Relaxed structures from a DFT study of F on Se's site in free-standing monolayer 2H-WSe2

They can include metastable forms and reference structures, such as a clean host or a free molecule. Learned potentials proposed many of the starting structures, and made any amorphous part.

A slab (FSe71W36, charge -2, net moment 1 μB), relaxed in r2SCAN+rVV10:
108
Lattice="19.7951 0 0 -9.8975 17.143 0 0 0 19" pbc="T T F"
Se -0.013 1.902 7.597
Se 16.48 1.922 7.735
Se 8.265 16.173 7.746
Se 6.582 1.905 7.848
Se 9.889 1.907 7.849
Se 13.187 1.907 7.813
Se -1.654 4.785 7.761
Se 11.542 4.763 7.848
Se 14.839 4.771 7.816
Se -3.298 7.623 7.836
Se 0.012 7.602 7.837
Se 3.292 7.604 7.849
Se 13.196 7.623 7.849
Se -1.648 10.472 7.846
Se -6.595 13.333 7.837
Se -3.302 13.336 7.846
Se -0.004 13.33 7.842
Se 3.294 13.327 7.832
Se 6.597 13.325 7.816
Se 9.902 13.324 7.821
Se -8.235 16.175 7.765
Se -4.958 16.207 7.836
Se -1.657 16.193 7.849
Se 1.642 16.188 7.831
Se 4.945 16.187 7.794
Se 3.207 1.967 7.927
Se 1.659 4.645 7.931
Se 4.95 4.763 7.86
Se 8.243 4.76 7.866
Se 6.594 7.617 7.867
Se 9.895 7.618 7.86
Se -4.949 10.476 7.851
Se 1.649 10.468 7.851
Se 4.947 10.468 7.851
Se 8.246 10.472 7.85
Se 11.55 10.475 7.85
W 0.035 0.088 9.33
W -1.577 2.839 9.319
W 16.526 0.021 9.408
W 6.587 0.003 9.513
W 9.9 -0.002 9.506
W 13.206 0.001 9.475
W 8.239 2.844 9.521
W 4.974 2.88 9.53
W 11.556 2.85 9.502
W 14.857 2.855 9.454
W -3.29 5.697 9.474
W -0.025 5.688 9.488
W 3.331 5.725 9.531
W 6.592 5.711 9.53
W 9.901 5.712 9.521
W 13.202 5.711 9.502
W -4.942 8.567 9.511
W -1.641 8.56 9.502
W 1.647 8.559 9.514
W 4.933 8.571 9.523
W 8.247 8.575 9.523
W 11.549 8.573 9.518
W -6.598 11.437 9.512
W -3.298 11.429 9.51
W -0.001 11.428 9.509
W 3.299 11.431 9.508
W 6.597 11.441 9.505
W 9.898 11.435 9.504
W -8.258 14.302 9.477
W -4.954 14.298 9.503
W -1.65 14.285 9.508
W 1.651 14.287 9.499
W 4.955 14.293 9.477
W 8.252 14.296 9.458
W -6.633 17.131 9.487
W 1.332 2.665 9.594
Se 3.246 1.909 11.149
Se 13.237 1.898 11.145
Se 16.617 1.917 11.06
Se -1.62 4.652 11.114
Se 1.627 4.707 11.148
Se 14.869 4.738 11.141
Se 6.612 13.373 11.149
Se 9.888 13.365 11.144
Se 5.001 16.221 11.11
Se -8.322 16.269 11.122
Se 8.322 16.295 11.058
Se 6.591 1.893 11.195
Se 9.908 1.9 11.172
Se 4.946 4.76 11.203
Se 8.251 4.755 11.185
Se 11.562 4.752 11.172
Se -3.284 7.586 11.16
Se -0.006 7.58 11.165
Se 3.285 7.619 11.198
Se 6.594 7.625 11.187
Se 9.9 7.62 11.184
Se 13.206 7.611 11.174
Se -4.948 10.476 11.173
Se -1.648 10.465 11.169
Se 1.648 10.474 11.172
Se 4.95 10.488 11.174
Se 8.247 10.493 11.174
Se 11.546 10.487 11.175
Se -3.307 13.34 11.169
Se 0.005 13.336 11.169
Se 3.313 13.349 11.158
Se -6.617 13.362 11.162
Se -4.983 16.204 11.164
Se -1.652 16.19 11.17
Se 1.67 16.195 11.157
F 0.462 2.159 11.403

A slab (FSe71W36, charge +1), relaxed in HSE06:
108
Lattice="19.7233 0 0 -9.8616 17.0809 0 0 0 19" pbc="T T F"
Se 0 1.903 7.772
Se 3.292 1.923 7.841
Se 16.432 1.923 7.841
Se -1.664 4.741 7.843
Se 1.665 4.741 7.843
Se -8.234 16.121 7.838
Se 8.235 16.121 7.838
Se 6.575 1.908 7.887
Se 9.862 1.906 7.898
Se 13.148 1.908 7.887
Se 4.938 4.752 7.889
Se 8.22 4.75 7.9
Se 11.503 4.75 7.9
Se 14.786 4.752 7.889
Se -3.293 7.591 7.888
Se 0 7.589 7.878
Se 3.293 7.591 7.888
Se 6.578 7.594 7.899
Se 9.862 7.593 7.904
Se 13.146 7.594 7.9
Se -4.934 10.438 7.896
Se -1.645 10.438 7.889
Se 1.645 10.438 7.889
Se 4.934 10.438 7.896
Se 8.219 10.437 7.897
Se 11.504 10.437 7.897
Se -6.579 13.284 7.883
Se -3.289 13.287 7.887
Se 0 13.287 7.89
Se 3.289 13.286 7.887
Se 6.579 13.284 7.883
Se 9.862 13.28 7.883
Se -4.934 16.138 7.874
Se -1.644 16.138 7.888
Se 1.644 16.138 7.888
Se 4.934 16.138 7.874
W 0 0.032 9.458
W 3.253 0.023 9.508
W 6.565 0.009 9.543
W 13.158 0.009 9.543
W 16.471 0.022 9.508
W -1.619 2.836 9.461
W 1.619 2.836 9.462
W 4.915 2.848 9.542
W 14.809 2.848 9.542
W -3.277 5.683 9.544
W 0 5.656 9.512
W 3.278 5.683 9.544
W -1.644 8.532 9.546
W 1.645 8.532 9.546
W -4.941 14.242 9.542
W -1.647 14.239 9.549
W 1.648 14.239 9.549
W 4.941 14.242 9.541
W -8.225 14.252 9.538
W 8.225 14.252 9.537
W 9.862 0.004 9.553
W 8.213 2.851 9.559
W 11.511 2.851 9.559
W 6.573 5.696 9.561
W 9.862 5.695 9.566
W 13.15 5.696 9.561
W -4.93 8.537 9.558
W 4.93 8.537 9.558
W 8.217 8.544 9.564
W 11.506 8.544 9.564
W -6.579 11.394 9.555
W -3.288 11.389 9.552
W 0 11.385 9.55
W 3.288 11.389 9.552
W 6.579 11.394 9.555
W 9.862 11.391 9.556
F 0 1.901 10.652
Se 3.223 1.906 11.172
Se 6.556 1.9 11.211
Se 9.862 1.899 11.218
Se 13.168 1.899 11.21
Se 16.501 1.906 11.172
Se -1.617 4.687 11.174
Se 1.618 4.687 11.175
Se 4.919 4.74 11.211
Se 8.214 4.745 11.226
Se 11.51 4.745 11.226
Se 14.805 4.74 11.211
Se -3.278 7.579 11.212
Se 0 7.556 11.191
Se 3.278 7.579 11.212
Se 6.571 7.593 11.225
Se 9.862 7.595 11.228
Se 13.153 7.593 11.225
Se -4.931 10.442 11.216
Se -1.642 10.432 11.211
Se 1.643 10.432 11.21
Se 4.931 10.442 11.216
Se 8.218 10.447 11.222
Se 11.505 10.447 11.222
Se -6.584 13.304 11.207
Se -3.295 13.294 11.209
Se 0 13.288 11.209
Se 3.296 13.294 11.208
Se 6.584 13.304 11.207
Se 9.862 13.303 11.205
Se -1.653 16.138 11.209
Se 1.653 16.138 11.209
Se -8.257 16.186 11.17
Se -4.964 16.153 11.187
Se 4.964 16.153 11.187
Se 8.257 16.186 11.169

A slab (FSe71W36, net moment 1 μB), relaxed in HSE06:
108
Lattice="19.7233 0 0 -9.8616 17.0809 0 0 0 19" pbc="T T F"
Se 0 1.878 7.833
Se -8.165 16.085 7.769
Se 8.165 16.085 7.769
Se 3.265 1.935 7.874
Se 6.565 1.908 7.904
Se 9.862 1.904 7.912
Se 13.159 1.908 7.904
Se 16.458 1.935 7.874
Se -1.656 4.738 7.866
Se 1.656 4.738 7.866
Se 4.932 4.744 7.9
Se 8.218 4.742 7.908
Se 11.506 4.742 7.908
Se 14.792 4.744 7.9
Se -3.288 7.59 7.886
Se 0 7.595 7.877
Se 3.289 7.59 7.886
Se 6.574 7.583 7.897
Se 9.862 7.581 7.9
Se 13.15 7.583 7.897
Se -4.926 10.431 7.886
Se -1.642 10.441 7.884
Se 1.643 10.441 7.884
Se 4.926 10.431 7.885
Se 8.214 10.423 7.879
Se 11.51 10.423 7.879
Se -6.557 13.265 7.859
Se -3.281 13.288 7.882
Se 0 13.292 7.891
Se 3.282 13.288 7.882
Se 6.558 13.265 7.859
Se 9.862 13.265 7.851
Se -4.925 16.143 7.878
Se -1.642 16.142 7.897
Se 1.643 16.142 7.897
Se 4.925 16.143 7.878
W 9.862 16.978 9.352
W 3.256 0.014 9.507
W 16.468 0.014 9.507
W -1.594 2.86 9.516
W 1.595 2.859 9.516
W 0 5.682 9.527
W -1.643 8.54 9.543
W 1.644 8.54 9.543
W -6.574 11.385 9.538
W -3.286 11.39 9.545
W 0 11.389 9.547
W 3.287 11.39 9.545
W 6.574 11.385 9.538
W 9.862 11.38 9.529
W -8.208 14.235 9.494
W -4.937 14.234 9.532
W 4.938 14.234 9.532
W 8.208 14.235 9.494
W 6.567 0.006 9.554
W 9.862 0.002 9.564
W 13.156 0.005 9.554
W 4.904 2.847 9.561
W 8.21 2.848 9.571
W 11.514 2.848 9.571
W 14.82 2.847 9.561
W -3.279 5.694 9.55
W 3.279 5.694 9.55
W 6.571 5.692 9.565
W 9.862 5.691 9.569
W 13.153 5.692 9.565
W -4.927 8.538 9.552
W 4.928 8.538 9.552
W 8.216 8.538 9.554
W 11.507 8.538 9.555
W -1.646 14.239 9.552
W 1.647 14.239 9.552
F 0 2.264 10.81
Se -8.275 16.169 11.133
Se 8.276 16.169 11.133
Se 3.21 1.891 11.189
Se 6.551 1.896 11.222
Se 9.862 1.897 11.228
Se 13.173 1.896 11.222
Se 16.514 1.891 11.189
Se -1.626 4.732 11.197
Se 1.627 4.732 11.197
Se 4.915 4.744 11.221
Se 8.213 4.746 11.231
Se 11.511 4.746 11.231
Se 14.809 4.744 11.221
Se -3.28 7.592 11.211
Se 0 7.58 11.197
Se 3.28 7.592 11.211
Se 6.571 7.596 11.22
Se 9.862 7.597 11.221
Se 13.153 7.596 11.22
Se -4.932 10.444 11.206
Se -1.643 10.439 11.206
Se 1.644 10.439 11.206
Se 4.933 10.444 11.206
Se 8.221 10.447 11.203
Se 11.503 10.447 11.203
Se -6.591 13.298 11.187
Se -3.299 13.292 11.204
Se 0 13.287 11.21
Se 3.299 13.292 11.204
Se 6.591 13.298 11.187
Se 9.862 13.301 11.16
Se -4.969 16.141 11.185
Se -1.653 16.133 11.218
Se 1.654 16.133 11.218
Se 4.969 16.141 11.185

A slab (FSe71W36, net moment 1 μB), relaxed in HSE06:
108
Lattice="19.7233 0 0 -9.8616 17.0809 0 0 0 19" pbc="T T F"
Se -0.019 1.909 7.833
Se 16.367 1.877 7.769
Se -1.66 4.815 7.769
Se 3.285 1.912 7.868
Se 6.571 1.901 7.887
Se 9.85 1.899 7.886
Se 13.12 1.895 7.858
Se 1.662 4.708 7.875
Se 4.927 4.747 7.901
Se 8.207 4.749 7.897
Se 11.487 4.75 7.879
Se 14.772 4.757 7.851
Se -3.3 7.618 7.858
Se 0.009 7.593 7.878
Se 3.288 7.579 7.904
Se 6.569 7.593 7.909
Se 9.85 7.598 7.9
Se 13.135 7.604 7.879
Se -4.938 10.448 7.886
Se -1.641 10.444 7.882
Se 1.65 10.436 7.897
Se 4.934 10.437 7.912
Se 8.213 10.442 7.909
Se 11.496 10.445 7.897
Se -6.579 13.287 7.887
Se -3.287 13.286 7.885
Se 0.003 13.283 7.891
Se 3.292 13.281 7.897
Se 6.586 13.29 7.905
Se 9.858 13.287 7.901
Se -8.232 16.126 7.868
Se -4.931 16.132 7.878
Se -1.645 16.131 7.885
Se 1.64 16.127 7.882
Se 4.934 16.123 7.878
Se 8.259 16.134 7.875
W 17.99 2.899 9.352
W 0.032 0.038 9.517
W 3.275 0.007 9.528
W 6.571 0.001 9.545
W 9.861 0 9.546
W 13.149 0.008 9.531
W 16.461 0.022 9.507
W 1.626 2.8 9.517
W 11.5 2.849 9.538
W 14.785 2.84 9.494
W -3.285 5.703 9.494
W -0.007 5.661 9.507
W 13.14 5.699 9.529
W -1.65 8.536 9.532
W 14.788 8.543 9.538
W -3.288 11.388 9.546
W -4.934 14.236 9.545
W -1.645 14.235 9.548
W 4.924 2.841 9.551
W 8.211 2.847 9.553
W 3.272 5.671 9.562
W 6.568 5.692 9.566
W 9.855 5.695 9.555
W 1.641 8.533 9.554
W 4.925 8.534 9.571
W 8.213 8.543 9.569
W 11.501 8.545 9.555
W -6.578 11.393 9.553
W 0 11.384 9.551
W 3.286 11.388 9.564
W 6.577 11.395 9.571
W 9.86 11.393 9.566
W -8.217 14.242 9.552
W 1.646 14.236 9.551
W 4.936 14.239 9.554
W 8.229 14.258 9.562
F 0.311 1.718 10.81
Se 16.495 1.93 11.132
Se -1.642 4.678 11.132
Se 3.265 1.891 11.198
Se 6.569 1.893 11.212
Se 9.864 1.898 11.206
Se 13.165 1.907 11.186
Se 1.595 4.683 11.19
Se 4.919 4.733 11.222
Se 8.217 4.741 11.22
Se 11.511 4.744 11.203
Se 14.803 4.738 11.159
Se -3.287 7.572 11.186
Se -0.014 7.556 11.185
Se 3.271 7.573 11.223
Se 6.569 7.588 11.231
Se 9.863 7.59 11.221
Se 13.152 7.586 11.203
Se -4.93 10.436 11.207
Se -1.647 10.426 11.204
Se 1.636 10.431 11.218
Se 4.927 10.44 11.228
Se 8.218 10.444 11.231
Se 11.508 10.441 11.22
Se -6.573 13.292 11.212
Se -3.289 13.286 11.207
Se -0.001 13.286 11.21
Se 3.29 13.295 11.218
Se 6.582 13.308 11.223
Se 9.866 13.301 11.222
Se -4.943 16.139 11.198
Se -1.646 16.133 11.207
Se 1.652 16.14 11.204
Se -8.223 16.155 11.198
Se 4.954 16.162 11.185
Se 8.247 16.204 11.19

A slab (FSe71W36, charge -1, net moment 2 μB), relaxed in HSE06:
108
Lattice="19.7233 0 0 -9.8616 17.0809 0 0 0 19" pbc="T T F"
Se -0.004 1.911 7.846
Se 16.39 1.901 7.816
Se -8.174 16.101 7.772
Se 8.161 16.096 7.773
Se 3.282 1.932 7.853
Se 6.569 1.906 7.896
Se 9.856 1.899 7.903
Se 13.139 1.9 7.897
Se -1.623 4.724 7.883
Se 4.946 4.748 7.894
Se 8.224 4.742 7.902
Se 11.507 4.739 7.899
Se 14.797 4.736 7.891
Se 1.68 4.763 7.859
Se -3.281 7.582 7.877
Se 0.005 7.598 7.869
Se 3.296 7.599 7.885
Se 6.58 7.588 7.892
Se 9.867 7.585 7.895
Se 13.154 7.581 7.893
Se -4.925 10.43 7.883
Se -1.643 10.438 7.883
Se 1.643 10.44 7.882
Se 4.929 10.436 7.883
Se 8.218 10.43 7.877
Se 11.512 10.428 7.876
Se -6.56 13.271 7.858
Se -3.285 13.286 7.878
Se -0.005 13.287 7.887
Se 3.274 13.282 7.877
Se 6.557 13.27 7.856
Se 9.862 13.276 7.854
Se -4.929 16.143 7.877
Se -1.647 16.137 7.891
Se 1.631 16.133 7.888
Se 4.908 16.129 7.871
W 9.859 16.997 9.361
W 3.256 0.023 9.506
W 6.569 0.005 9.548
W 16.437 0.016 9.5
W 14.809 2.824 9.55
W 18.001 2.761 9.49
W 1.663 2.89 9.512
W -3.277 5.688 9.534
W 0.055 5.705 9.527
W 3.299 5.701 9.546
W -4.92 8.533 9.545
W -1.641 8.535 9.539
W 1.64 8.545 9.542
W 4.937 8.545 9.548
W 8.222 8.542 9.55
W 11.511 8.54 9.549
W -6.573 11.387 9.535
W -3.287 11.39 9.542
W 0 11.387 9.544
W 3.284 11.39 9.542
W 6.576 11.39 9.535
W 9.865 11.386 9.527
W -8.206 14.246 9.495
W -4.937 14.233 9.529
W -1.651 14.235 9.547
W 1.639 14.234 9.546
W 4.926 14.226 9.527
W 8.202 14.243 9.493
W 3.278 17.076 9.546
W 4.912 2.842 9.552
W 8.212 2.846 9.563
W 11.502 2.846 9.562
W 6.583 5.695 9.558
W 9.868 5.691 9.561
W 13.155 5.683 9.555
W -0.006 17.078 9.558
F 0.057 2.316 10.769
Se -1.618 4.683 11.145
Se -8.279 16.184 11.134
Se 8.26 16.18 11.128
Se 3.232 1.894 11.198
Se 6.555 1.896 11.215
Se 9.857 1.893 11.222
Se 13.157 1.889 11.211
Se 16.454 1.856 11.228
Se 4.932 4.743 11.212
Se 8.221 4.745 11.223
Se 11.514 4.743 11.223
Se 14.817 4.733 11.203
Se 1.659 4.753 11.201
Se -3.274 7.576 11.203
Se 0.003 7.585 11.201
Se 3.289 7.601 11.205
Se 6.578 7.598 11.214
Se 9.868 7.597 11.213
Se 13.159 7.589 11.209
Se -4.931 10.439 11.2
Se -1.645 10.434 11.201
Se 1.644 10.439 11.205
Se 4.935 10.448 11.202
Se 11.505 10.449 11.199
Se 8.224 10.452 11.198
Se -6.591 13.301 11.184
Se -3.301 13.289 11.201
Se -0.005 13.284 11.206
Se 3.291 13.288 11.201
Se 6.587 13.302 11.183
Se 9.861 13.311 11.156
Se -4.969 16.143 11.178
Se -1.657 16.13 11.213
Se 1.643 16.127 11.214
Se 4.95 16.131 11.177

A slab (FSe71W36, charge +1), relaxed in rev-vdW-DF2:
108
Lattice="19.8263 0 0 -9.9132 17.1701 0 0 0 19" pbc="T T F"
Se 0 1.908 7.749
Se 3.31 1.93 7.823
Se 16.516 1.929 7.822
Se -1.674 4.764 7.822
Se 1.673 4.764 7.823
Se -8.276 16.201 7.823
Se 8.276 16.201 7.823
Se 6.609 1.915 7.87
Se 9.913 1.913 7.88
Se 13.217 1.915 7.869
Se 4.964 4.774 7.87
Se 8.263 4.773 7.882
Se 11.563 4.773 7.882
Se 14.862 4.774 7.87
Se -3.311 7.628 7.869
Se -0.001 7.628 7.858
Se 3.311 7.628 7.87
Se 6.613 7.632 7.883
Se 9.913 7.631 7.888
Se 13.213 7.632 7.882
Se -4.961 10.491 7.88
Se -1.655 10.491 7.872
Se 1.654 10.491 7.872
Se 4.961 10.491 7.88
Se 8.262 10.489 7.882
Se 11.563 10.489 7.883
Se 9.913 13.346 7.869
Se -6.615 13.35 7.869
Se -3.308 13.354 7.872
Se 0 13.355 7.874
Se 3.307 13.354 7.872
Se 6.614 13.35 7.869
Se -4.96 16.218 7.857
Se -1.653 16.219 7.872
Se 1.652 16.219 7.872
Se 4.96 16.218 7.857
W 0 0.031 9.46
W 3.271 0.02 9.509
W 6.598 0.007 9.546
W 13.227 0.007 9.546
W 16.556 0.02 9.509
W -1.626 2.846 9.459
W 1.625 2.847 9.46
W 4.941 2.862 9.544
W 14.885 2.86 9.544
W -3.296 5.71 9.544
W -0.001 5.684 9.509
W 3.295 5.71 9.544
W -1.654 8.573 9.546
W 1.653 8.573 9.546
W -8.268 14.323 9.544
W -4.968 14.314 9.546
W 4.967 14.314 9.546
W 8.268 14.323 9.544
W 9.913 0.002 9.556
W 8.255 2.865 9.561
W 11.571 2.864 9.561
W 6.608 5.723 9.563
W 9.913 5.723 9.568
W 13.218 5.723 9.562
W 4.956 8.579 9.561
W 8.26 8.586 9.569
W 11.566 8.585 9.568
W 14.87 8.579 9.561
W -3.306 11.446 9.556
W 0 11.442 9.553
W 3.306 11.446 9.556
W 9.912 11.448 9.562
W 6.613 11.45 9.561
W 13.213 11.451 9.561
W -1.657 14.311 9.553
W 1.656 14.311 9.553
F 0 1.907 10.673
Se 3.236 1.916 11.191
Se 6.589 1.908 11.232
Se 9.913 1.907 11.24
Se 13.236 1.908 11.232
Se 16.59 1.915 11.192
Se -1.625 4.707 11.192
Se 1.624 4.706 11.192
Se 4.944 4.763 11.232
Se 8.257 4.767 11.248
Se 11.569 4.767 11.247
Se 14.882 4.762 11.232
Se -3.295 7.615 11.232
Se 0 7.591 11.21
Se 3.294 7.615 11.233
Se 6.604 7.629 11.248
Se 13.222 7.629 11.247
Se -4.956 10.493 11.24
Se -1.651 10.482 11.232
Se 1.65 10.483 11.232
Se 4.956 10.493 11.24
Se 8.26 10.498 11.248
Se 11.565 10.498 11.247
Se -6.619 13.371 11.232
Se -3.313 13.361 11.232
Se 0 13.355 11.232
Se 3.312 13.361 11.232
Se 6.618 13.371 11.232
Se 9.913 13.369 11.232
Se -4.992 16.237 11.21
Se -1.663 16.22 11.232
Se 1.662 16.22 11.232
Se 4.991 16.237 11.21
Se -8.302 16.273 11.191
Se 8.302 16.272 11.192
Se 9.913 7.631 11.251

A slab (FSe161W81, charge +1), relaxed in r2SCAN+rVV10:
243
Lattice="29.6926 0 0 -14.8463 25.7145 0 0 0 19" pbc="T T F"
Se 0 1.905 7.742
Se 3.306 1.926 7.82
Se 26.387 1.926 7.819
Se -1.672 4.757 7.82
Se 1.671 4.757 7.819
Se -13.212 24.746 7.82
Se 13.212 24.746 7.819
Se 6.601 1.912 7.879
Se 9.899 1.909 7.904
Se 13.197 1.908 7.915
Se 16.495 1.908 7.915
Se 19.794 1.909 7.904
Se 23.092 1.912 7.879
Se 4.958 4.768 7.875
Se 8.254 4.767 7.9
Se 11.55 4.765 7.916
Se 14.846 4.765 7.922
Se 18.142 4.766 7.916
Se 21.438 4.767 7.901
Se 24.734 4.768 7.876
Se -3.307 7.617 7.879
Se 0 7.616 7.863
Se 3.307 7.617 7.878
Se 6.605 7.622 7.9
Se 9.902 7.622 7.917
Se 13.198 7.621 7.925
Se 16.494 7.621 7.925
Se 19.79 7.622 7.917
Se 23.087 7.622 7.901
Se -4.954 10.475 7.904
Se -1.652 10.475 7.891
Se 1.652 10.475 7.89
Se 4.953 10.475 7.904
Se 8.252 10.477 7.916
Se 11.55 10.477 7.925
Se 14.846 10.476 7.928
Se 18.143 10.477 7.925
Se 21.44 10.477 7.916
Se -6.602 13.332 7.915
Se -3.302 13.332 7.908
Se 0 13.333 7.904
Se 3.301 13.332 7.907
Se 6.602 13.332 7.914
Se 9.9 13.332 7.921
Se 13.198 13.331 7.925
Se 16.495 13.331 7.925
Se 19.792 13.332 7.922
Se -8.251 16.189 7.915
Se -4.951 16.189 7.913
Se -1.651 16.19 7.911
Se 1.65 16.19 7.911
Se 4.951 16.189 7.913
Se 8.251 16.189 7.914
Se 11.549 16.186 7.916
Se 14.846 16.185 7.917
Se 18.144 16.186 7.916
Se -9.901 19.045 7.904
Se -6.601 19.046 7.908
Se -3.3 19.047 7.911
Se 0 19.048 7.912
Se 3.3 19.048 7.911
Se 6.601 19.046 7.907
Se 9.901 19.045 7.903
Se 13.198 19.04 7.9
Se 16.495 19.04 7.9
Se -11.552 21.899 7.879
Se -8.25 21.904 7.891
Se -4.949 21.905 7.904
Se -1.65 21.906 7.911
Se 1.649 21.906 7.911
Se 4.949 21.905 7.904
Se 8.25 21.904 7.89
Se 11.552 21.899 7.878
Se 14.846 21.894 7.875
Se -9.9 24.764 7.863
Se -6.598 24.765 7.891
Se -3.299 24.765 7.908
Se 0 24.765 7.913
Se 3.299 24.765 7.908
Se 6.598 24.765 7.891
Se 9.9 24.764 7.863
W 0 0.033 9.437
W -1.622 2.841 9.437
W 1.621 2.841 9.437
W 3.262 0.022 9.492
W 6.583 0.008 9.54
W 23.11 0.008 9.54
W 26.431 0.022 9.492
W 4.928 2.855 9.531
W 24.765 2.855 9.531
W -3.287 5.697 9.531
W 0 5.671 9.492
W 3.287 5.697 9.53
W -1.649 8.554 9.54
W 1.649 8.554 9.54
W -13.206 22.877 9.53
W -9.913 22.867 9.54
W 9.912 22.867 9.54
W 13.205 22.876 9.53
W 9.889 0.003 9.566
W 13.194 0.002 9.577
W 16.499 0.002 9.577
W 19.804 0.003 9.565
W 8.237 2.859 9.56
W 11.543 2.859 9.577
W 14.846 2.858 9.583
W 18.15 2.859 9.577
W 21.456 2.859 9.56
W 6.594 5.712 9.558
W 9.894 5.714 9.577
W 13.196 5.715 9.587
W 16.497 5.715 9.587
W 19.798 5.714 9.578
W 23.098 5.712 9.559
W -4.945 8.561 9.56
W 4.945 8.561 9.56
W 8.246 8.569 9.577
W 11.546 8.571 9.588
W 14.846 8.571 9.593
W 18.146 8.571 9.589
W 21.447 8.569 9.578
W -6.597 11.424 9.577
W -3.297 11.42 9.565
W 0 11.417 9.558
W 3.297 11.42 9.565
W 6.597 11.424 9.577
W 9.897 11.428 9.587
W 13.196 11.429 9.592
W 16.496 11.429 9.593
W 19.795 11.428 9.587
W -8.249 14.286 9.583
W -4.949 14.283 9.577
W -1.65 14.28 9.572
W 1.65 14.28 9.571
W 4.949 14.283 9.576
W 8.249 14.286 9.582
W 11.548 14.287 9.587
W 14.846 14.287 9.589
W 18.145 14.287 9.587
W -9.901 17.146 9.577
W -6.602 17.145 9.577
W -3.301 17.142 9.576
W 0 17.141 9.576
W 3.301 17.142 9.576
W 6.601 17.145 9.576
W 9.901 17.146 9.577
W 13.198 17.146 9.577
W 16.495 17.146 9.577
W -11.555 20.009 9.56
W -8.255 20.006 9.566
W -4.954 20.003 9.572
W -1.651 20.001 9.576
W 1.651 20.001 9.576
W 4.953 20.003 9.572
W 8.255 20.007 9.565
W 11.554 20.009 9.56
W 14.846 20.005 9.558
W -6.608 22.863 9.559
W -3.304 22.86 9.572
W 0 22.859 9.576
W 3.304 22.86 9.572
W 6.608 22.863 9.558
F 0 1.905 10.634
Se 3.222 1.912 11.158
Se 6.568 1.906 11.209
Se 9.882 1.905 11.232
Se 13.192 1.904 11.244
Se 16.501 1.904 11.244
Se 19.811 1.905 11.232
Se 23.124 1.906 11.209
Se 26.47 1.912 11.158
Se -1.617 4.692 11.158
Se 1.617 4.692 11.158
Se 4.928 4.75 11.204
Se 8.234 4.757 11.231
Se 11.54 4.76 11.246
Se 18.152 4.76 11.246
Se 21.458 4.757 11.232
Se 24.764 4.75 11.205
Se -3.285 7.592 11.209
Se 0 7.569 11.183
Se 3.285 7.592 11.208
Se 6.588 7.61 11.231
Se 9.891 7.615 11.246
Se 19.802 7.615 11.247
Se 23.105 7.61 11.232
Se -4.941 10.463 11.232
Se -1.645 10.452 11.218
Se 1.645 10.452 11.218
Se 4.941 10.463 11.232
Se 8.242 10.472 11.246
Se 21.45 10.472 11.246
Se -6.596 13.33 11.244
Se -3.296 13.323 11.236
Se 0 13.319 11.231
Se 3.296 13.323 11.235
Se 6.595 13.33 11.243
Se -8.25 16.195 11.244
Se -4.95 16.19 11.241
Se -1.65 16.186 11.239
Se 1.65 16.186 11.239
Se 4.95 16.19 11.241
Se 8.25 16.195 11.243
Se 11.548 16.198 11.246
Se 14.846 16.199 11.247
Se 18.144 16.198 11.246
Se -3.304 19.05 11.239
Se 0 19.048 11.24
Se -9.906 19.061 11.232
Se -6.606 19.056 11.236
Se 3.304 19.05 11.239
Se 6.606 19.056 11.235
Se 9.905 19.061 11.231
Se 13.199 19.062 11.231
Se 16.493 19.062 11.231
Se -11.563 21.931 11.209
Se -8.267 21.922 11.219
Se -4.961 21.912 11.232
Se -1.654 21.908 11.239
Se 1.654 21.908 11.239
Se 4.961 21.912 11.231
Se 8.267 21.922 11.218
Se 11.563 21.931 11.208
Se 14.846 21.928 11.204
Se -13.241 24.825 11.158
Se -9.941 24.788 11.184
Se -6.622 24.771 11.219
Se -3.31 24.765 11.236
Se 0 24.764 11.241
Se 3.31 24.765 11.236
Se 6.622 24.77 11.218
Se 9.941 24.787 11.183
Se 13.241 24.825 11.158
Se 14.846 4.76 11.251
Se 13.194 7.617 11.255
Se 16.498 7.617 11.255
Se 11.544 10.475 11.255
Se 14.846 10.476 11.258
Se 18.148 10.475 11.255
Se 9.896 13.335 11.25
Se 13.196 13.337 11.255
Se 16.496 13.337 11.255
Se 19.797 13.335 11.251
